Relaxed point defects in OLaI (P4/nmm)

Each is one defect in a periodic cell, named by the atoms that it adds and removes. Nearby atoms may have rearranged, and its site needn't be the most stable one. Unless it was free, the lattice is the bulk crystal's, which may come from another functional.

One O vacancy (I16La16O15, charge +2), loosely relaxed in r2SCAN+rVV10:
47
Lattice="-8.3049 -8.3049 0 8.3049 -8.3049 0 0 -8.3049 9.1368" pbc="T T T"
O -2.078 -10.382 0.002
O 2.076 -10.383 0.001
O 6.321 -10.288 0.002
O -0.002 -8.306 0.003
O -2.078 -6.23 0.001
O 2.077 -6.228 0.001
O -4.154 -4.154 0.002
O 4.151 -4.151 0.001
O 1.974 -1.983 0.004
O -0.002 -12.441 0.052
O -0.002 -4.168 0.058
La -4.151 -10.375 1.175
La 4.149 -10.374 1.177
La -0.001 -10.342 1.215
La -0.002 -6.27 1.215
La -4.154 -6.237 1.175
La 4.15 -6.239 1.174
La -0.003 -14.335 1.322
La -0.003 -2.276 1.331
I -2 -16.616 2.986
I 2.003 -16.615 2.986
I -6.211 -12.481 3.079
I 6.208 -12.483 3.086
I -2.098 -12.423 3.09
I 2.098 -12.425 3.093
I -2.107 -8.302 3.068
I 2.103 -8.307 3.072
I 0 -18.718 6.066
I -4.122 -14.52 6.059
I 0.001 -14.513 6.075
I 4.12 -14.526 6.059
I -4.191 -10.392 6.058
I 4.191 -10.391 6.053
I -0.005 -10.31 6.153
I -0.005 -6.309 6.155
La -6.031 -16.614 7.812
La 6.031 -16.612 7.812
La -2.035 -16.61 7.924
La 2.033 -16.61 7.925
La -2.07 -20.76 7.962
La 2.068 -20.762 7.962
La -2.068 -12.458 7.963
La 2.066 -12.456 7.963
O -4.138 -16.612 9.081
O 4.135 -16.611 9.079
O -6.325 -14.631 9.136
O 6.323 -14.632 9.133

One I vacancy (I15La16O16, charge -1), loosely relaxed in r2SCAN+rVV10:
47
Lattice="-8.3049 -8.3049 0 8.3049 -8.3049 0 0 -8.3049 9.1368" pbc="T T T"
O 0.001 -8.358 0.072
O -2.127 -6.231 0.072
O 2.135 -6.231 0.07
O 0 -4.096 0.072
La 0.002 -14.534 1.149
La -0.001 -6.228 1.121
La -4.152 -10.38 1.154
La -0.001 -10.396 1.185
La 4.155 -10.383 1.154
La -4.172 -6.23 1.181
La 4.174 -6.23 1.187
La -0.001 -2.06 1.188
I -2.054 -16.603 3.058
I 2.055 -16.577 3.065
I -6.215 -12.457 3.054
I -2.056 -12.475 3.067
I 2.059 -12.477 3.066
I 6.214 -12.464 3.058
I -2.08 -8.305 3.059
I 2.084 -8.309 3.057
I -0.003 -18.628 6.072
I -4.096 -14.533 6.06
I 4.11 -14.534 6.079
I -4.154 -10.377 6.086
I 0.002 -10.44 6.055
I 4.153 -10.378 6.079
I 0.005 -6.229 6.057
La -2.086 -20.754 7.938
La 2.089 -20.749 7.937
La -6.215 -16.625 7.937
La -2.027 -16.563 7.946
La 2.031 -16.564 7.947
La 6.222 -16.623 7.937
La -2.026 -12.505 7.946
La 2.033 -12.504 7.949
O 0.001 -20.767 9.102
O -2.075 -18.693 9.122
O 2.08 -18.695 9.124
O -4.157 -16.614 9.123
O 4.164 -16.607 9.124
O -6.234 -14.535 9.1
O 6.238 -14.537 9.107
O -4.158 -12.454 9.125
O 4.161 -12.461 9.125
O -2.074 -10.378 9.124
O 2.079 -10.374 9.124
O 0.002 -8.3 9.102

One La vacancy (I16La15O16, charge -3), relaxed in r2SCAN+rVV10:
47
Lattice="-8.3049 -8.3049 0 8.3049 -8.3049 0 0 -8.3049 9.1368" pbc="T T T"
O -4.187 -12.438 0.024
O 4.183 -12.437 0.029
O -6.21 -10.413 0.029
O -2.098 -10.352 0.024
O 2.095 -10.354 0.023
O 6.206 -10.413 0.027
O -4.124 -8.327 0.03
O -0.003 -8.305 0.013
O 4.119 -8.325 0.023
O -2.076 -6.23 0.018
O 2.074 -6.229 0.015
O -0.002 -4.154 0.017
La -4.154 -10.384 1.209
La -0.003 -10.445 1.185
La 4.148 -10.38 1.209
La -4.218 -6.23 1.188
La -0.001 -6.231 1.174
La 4.212 -6.229 1.186
La -0.003 -2.012 1.188
I -2.1 -16.631 3.008
I 2.099 -16.634 3.01
I -2.102 -12.437 3.002
I 2.102 -12.44 3.004
I -6.255 -12.475 3.069
I 6.246 -12.474 3.071
I -2.052 -8.286 3.08
I 2.049 -8.288 3.08
I -4.104 -14.533 6.048
I 4.099 -14.532 6.046
I -0.002 -10.434 6.044
I -0.005 -18.636 6.055
I -0.003 -14.527 6.096
I -4.159 -10.381 6.115
I 4.147 -10.376 6.104
I -0.004 -6.224 6.075
La -2.037 -20.806 8.014
La 2.036 -20.809 8.018
La -6.272 -16.567 8.02
La -2.092 -16.621 7.987
La 2.087 -16.622 7.988
La 6.272 -16.568 8.019
La -2.089 -12.446 7.988
La 2.085 -12.444 7.987
O -0.002 -20.541 8.97
O -6.009 -14.536 8.978
O 6.006 -14.534 8.973
O 0 -8.526 8.977

One interstitial O atom (I16La16O17, charge -2), loosely relaxed in r2SCAN+rVV10:
49
Lattice="-8.3049 -8.3049 0 8.3049 -8.3049 0 0 -8.3049 9.1368" pbc="T T T"
O -4.151 -12.457 0.029
O 4.153 -12.457 0.028
O -6.198 -10.328 0.013
O 6.202 -10.327 0.012
O -6.199 -6.283 0.011
O 6.203 -6.285 0.013
La 0.002 -10.389 1.147
La 0.002 -6.22 1.143
La -4.136 -10.352 1.173
La 4.139 -10.353 1.173
La -4.139 -6.258 1.172
La 4.14 -6.258 1.172
La 0.002 -14.755 1.302
La 0.002 -1.858 1.299
O 0.004 -16.612 2.318
I -6.221 -12.46 3.029
I -2.078 -12.459 3.029
I 2.084 -12.457 3.03
I 6.227 -12.46 3.027
I -1.919 -8.3 3.012
I 1.92 -8.302 3.012
I -2.744 -16.602 3.321
I 2.752 -16.602 3.325
I -0.002 -18.679 6.022
I -0.001 -14.535 6.027
I 0.001 -10.434 6.024
I 0.002 -6.177 6.025
I -4.177 -14.478 6.122
I 4.179 -14.472 6.122
I -4.125 -10.449 6.12
I 4.128 -10.445 6.121
La -6.219 -16.611 7.886
La -2.066 -16.61 7.906
La 2.072 -16.611 7.907
La 6.222 -16.611 7.886
La -2.052 -20.799 8.009
La 2.056 -20.8 8.007
La -2.053 -12.421 8.007
La 2.058 -12.42 8.006
O 0.001 -8.305 8.81
O 0.001 -20.719 9.097
O -2.065 -18.673 9.108
O 2.07 -18.674 9.108
O -4.112 -16.61 9.095
O 0.002 -16.609 9.057
O 4.113 -16.609 9.094
O -2.066 -14.547 9.106
O 2.071 -14.545 9.105
O 0.002 -12.498 9.095

One interstitial I atom (I17La16O16, charge +1), relaxed in r2SCAN+rVV10:
49
Lattice="-8.3049 -8.3049 0 8.3049 -8.3049 0 0 -8.3049 9.1368" pbc="T T T"
O 0.004 -16.603 0.01
O -2.086 -14.536 0.021
O 2.091 -14.537 0.026
O 0.004 -12.47 0.008
O -6.225 -10.36 0.032
O -2.073 -10.412 0.034
O 2.082 -10.409 0.033
O 6.232 -10.357 0.037
O 0.007 -8.333 0.018
O -2.046 -6.234 0.013
O 2.057 -6.232 0.003
O 0.008 -4.132 0.022
O -4.15 -12.457 0.063
O 4.143 -12.464 0.051
O -4.161 -8.302 0.05
O 4.155 -8.31 0.063
La 0.004 -14.537 1.174
La -4.153 -10.381 1.243
La 0.006 -10.397 1.21
La 4.15 -10.383 1.245
La -4.138 -6.232 1.229
La 0.006 -6.233 1.219
La 4.134 -6.231 1.232
La 0.007 -2.066 1.216
I -2.145 -16.634 2.964
I 2.154 -16.645 2.977
I -2.147 -12.442 2.959
I 2.158 -12.43 2.976
I -6.224 -12.473 3.062
I 6.236 -12.47 3.057
I -2.073 -8.299 3.056
I 2.081 -8.297 3.061
I -0.008 -15.895 5.69
I -0.012 -13.105 5.687
I 0 -19.007 5.984
I 0 -10.022 5.961
I -4.066 -14.538 6.111
I 4.073 -14.538 6.106
I -4.139 -10.386 6.106
I 4.154 -10.38 6.106
I 0.001 -6.225 6.083
La -2.094 -20.785 7.993
La 2.101 -20.785 7.986
La -6.204 -16.591 7.988
La 6.211 -16.591 7.996
La -2.119 -16.657 8.067
La 2.132 -16.654 8.052
La -2.121 -12.418 8.073
La 2.13 -12.422 8.054

One interstitial I atom (I17La16O16, charge -1), loosely relaxed in r2SCAN+rVV10:
49
Lattice="-8.3049 -8.3049 0 8.3049 -8.3049 0 0 -8.3049 9.1368" pbc="T T T"
O 4.082 -12.533 0.102
O 6.233 -10.339 0.099
O -2.148 -6.265 0.095
O -0.003 -4.077 0.116
La -0.126 -14.433 0.961
La -4.094 -10.467 0.962
La -0.026 -10.365 1.052
La 4.059 -10.372 1.145
La 4.098 -6.242 1.06
La 0.011 -6.237 1.158
La -4.227 -6.322 1.276
La 0.005 -1.969 1.291
I -2.11 -12.462 2.93
I -2.555 -16.684 3.009
I -6.251 -12.621 2.993
I 2.019 -12.309 2.986
I 2.019 -8.314 2.954
I -1.72 -8.238 2.998
I 6.186 -12.457 3.057
I 0.672 -15.729 3.491
I -4.98 -9.164 3.478
I 0.01 -18.672 5.96
I 4.063 -14.553 5.957
I -0.003 -6.248 6.041
I -4.194 -14.543 6.078
I -0.033 -10.363 6.075
I 4.065 -10.366 6.055
I -0.195 -14.301 6.35
I -4.016 -10.599 6.361
La -2.117 -20.761 7.731
La 2.039 -16.605 7.844
La 2.092 -20.799 7.922
La 6.199 -16.659 7.912
La -6.269 -16.607 7.923
La -2.114 -16.556 7.904
La 1.985 -12.417 7.937
La -2.105 -12.456 8.164
O -0.049 -20.703 8.935
O -2.054 -18.688 8.932
O 6.133 -14.525 8.942
O 4.124 -12.508 8.944
O 2.031 -18.682 9.023
O -0.014 -16.6 9.015
O 4.089 -16.613 9.02
O 2.041 -14.539 9.033
O -4.18 -16.599 9.088
O 8.258 -16.613 9.097
O -6.252 -14.563 9.119
O 2.022 -10.344 9.127

One interstitial La atom (I16La17O16, charge +3), loosely relaxed in r2SCAN+rVV10:
49
Lattice="-8.3049 -8.3049 0 8.3049 -8.3049 0 0 -8.3049 9.1368" pbc="T T T"
O -6.197 -10.354 0.017
O 6.199 -10.356 0.02
O -4.176 -8.334 0.007
O 4.176 -8.335 0.01
O 0.002 -8.331 0.068
O -2.095 -6.227 0.072
O 2.099 -6.229 0.071
O 0.002 -4.133 0.073
La 0.002 -14.513 0.677
La -0.001 -10.392 1.143
La -4.149 -6.238 1.144
La 4.15 -6.238 1.145
La 0.001 -2.093 1.146
La -4.124 -10.403 1.182
La 4.122 -10.407 1.183
La 0.001 -6.232 1.282
I -2.15 -16.694 3.014
I 2.137 -16.669 3.014
I -1.997 -12.57 3.066
I 1.987 -12.574 3.061
I 6.178 -12.452 3.08
I -6.183 -12.444 3.077
I -2.095 -8.365 3.071
I 2.096 -8.37 3.07
La -0.015 -14.813 4.029
I 0.001 -18.432 5.971
I -3.988 -14.56 6.034
I 3.991 -14.557 6.038
I -4.147 -10.395 6.028
I 4.149 -10.388 6.028
I 0.001 -6.227 6.026
I 0.004 -10.502 6.061
I 0.004 -14.465 6.844
La -2.126 -20.727 7.787
La 2.127 -20.726 7.787
La -6.179 -16.665 7.821
La 6.183 -16.666 7.823
La 2.12 -16.654 8.044
La -2.116 -16.65 8.043
La -2.134 -12.399 8.044
La 2.138 -12.399 8.044
O -0.001 -20.714 8.918
O -6.177 -14.536 8.951
O 6.18 -14.537 8.952
O -0.001 -8.356 8.984
O -4.101 -20.755 9.135
O 4.103 -20.755 9.133
O -2.078 -18.733 9.123
O 2.079 -18.737 9.123

O in place of one I atom (I15La16O17, charge -1), loosely relaxed in r2SCAN+rVV10:
48
Lattice="-8.3049 -8.3049 0 8.3049 -8.3049 0 0 -8.3049 9.1368" pbc="T T T"
O -2.083 -6.172 0.041
O 2.094 -6.169 0.041
O 0.001 -8.367 0.284
La 0.004 -14.536 1.117
La -4.096 -10.32 1.098
La 4.103 -10.32 1.098
La -4.152 -6.231 1.143
La 4.155 -6.234 1.145
La 0.002 -2.049 1.122
La 0.004 -10.401 1.245
La 0.005 -6.21 1.176
I -2.024 -16.592 3.035
I 2.037 -16.594 3.035
I 2.072 -12.492 3.049
I -6.203 -12.414 3.003
I 6.217 -12.42 3.008
I -2.063 -12.485 3.054
I -2.112 -8.283 3.099
I 2.116 -8.286 3.102
I 0.005 -18.751 6.014
I -4.066 -14.498 6.047
I 4.071 -14.503 6.045
I 0 -10.484 6.019
I 0.006 -6.255 6.032
I -4.181 -10.356 6.068
I 4.186 -10.355 6.064
O 0.009 -15.318 7.18
La -1.827 -16.468 7.828
La 1.835 -16.469 7.825
La -2.063 -20.72 7.928
La 2.069 -20.718 7.927
La -6.183 -16.596 7.9
La 6.191 -16.592 7.901
La -2.071 -12.457 7.947
La 2.082 -12.458 7.947
O 0.003 -20.774 9.11
O -2.033 -18.689 9.11
O 2.04 -18.689 9.109
O -4.163 -16.57 9.103
O 4.171 -16.572 9.102
O -6.226 -14.525 9.077
O 6.235 -14.525 9.081
O -4.152 -12.431 9.089
O 0.004 -12.431 9.09
O 4.157 -12.434 9.093
O -2.077 -10.37 9.075
O 2.086 -10.367 9.08
O 0.003 -8.3 9.064

I in place of one O atom (I17La16O15, charge +1), loosely relaxed in r2SCAN+rVV10:
48
Lattice="-8.3049 -8.3049 0 8.3049 -8.3049 0 0 -8.3049 9.1368" pbc="T T T"
O 2.123 -14.46 0.024
O 2.059 -10.365 0
I -8.288 -8.306 -0.001
O -4.152 -4.151 0.001
O -2.114 -2.154 0.038
O -0.004 -12.415 0.111
O 0.002 -4.197 0.116
La -4.177 -10.374 1.149
La 4.169 -10.38 1.161
La -0.005 -10.313 1.222
La 0 -6.301 1.224
La -4.171 -6.237 1.155
La 4.171 -6.235 1.155
La 0.019 -14.143 1.534
La -0.026 -2.465 1.537
I -2.078 -16.606 3.082
I 2.086 -16.611 3.078
I 6.165 -12.572 3.129
I -6.171 -12.55 3.114
I -2.14 -12.352 3.114
I 2.143 -12.35 3.127
I -2.101 -8.307 3.072
I 2.095 -8.307 3.079
I -4.054 -14.482 6.012
I 4.047 -14.477 6.005
I 4.264 -10.455 5.993
I -4.241 -10.442 6.022
I -0.007 -10.389 6.036
I 0 -6.223 6.046
I 0.002 -18.706 6.052
I 0.002 -14.518 6.057
La -5.835 -16.627 7.573
La 5.85 -16.585 7.607
La -2.005 -16.608 7.907
La 2.009 -16.612 7.913
La -2.072 -20.781 7.975
La 2.072 -20.779 7.98
La -2.068 -12.44 7.981
La 2.07 -12.441 7.976
O -4.119 -16.607 9.006
O 4.117 -16.615 9.022
O -2.061 -18.667 9.13
O -0.001 -16.611 9.134
O -2.058 -14.554 9.134
O 2.061 -14.555 9.136
O 6.159 -14.488 9.111
O 4.151 -12.459 9.133
O 2.144 -10.434 9.11
